Relaxed point defects in ScNi3 (P63/mmc)

Each is one defect in a periodic cell, named by the atoms that it adds and removes. Nearby atoms may have rearranged, and its site needn't be the most stable one. Unless it was free, the lattice is the bulk crystal's, which may come from another functional.

One interstitial H atom (HNi12Sc4, net moment 1.5 μB), relaxed in r2SCAN with the lattice free:
17
Lattice="2.6411 4.5746 0 0 -9.1492 0 0 0 -8.4052" pbc="T T T"
Sc 0.002 -6.07 -7.432
Ni 1.413 -3.835 -7.377
Ni 0.002 -1.391 -7.377
Ni 1.232 0.74 -7.377
Ni 0.002 -7.729 -5.271
H 0.002 -6.07 -5.271
Ni 1.438 -5.241 -5.271
Sc 0.002 -3.02 -5.271
Ni 1.207 -0.666 -5.271
Ni 1.413 -3.835 -3.165
Ni 0.002 -1.391 -3.165
Ni 1.232 0.74 -3.165
Sc 0.002 -6.07 -3.11
Ni 0.002 -7.712 -1.069
Ni 1.424 -5.249 -1.069
Sc 0.002 -3.02 -1.069
Ni 1.221 -0.675 -1.069
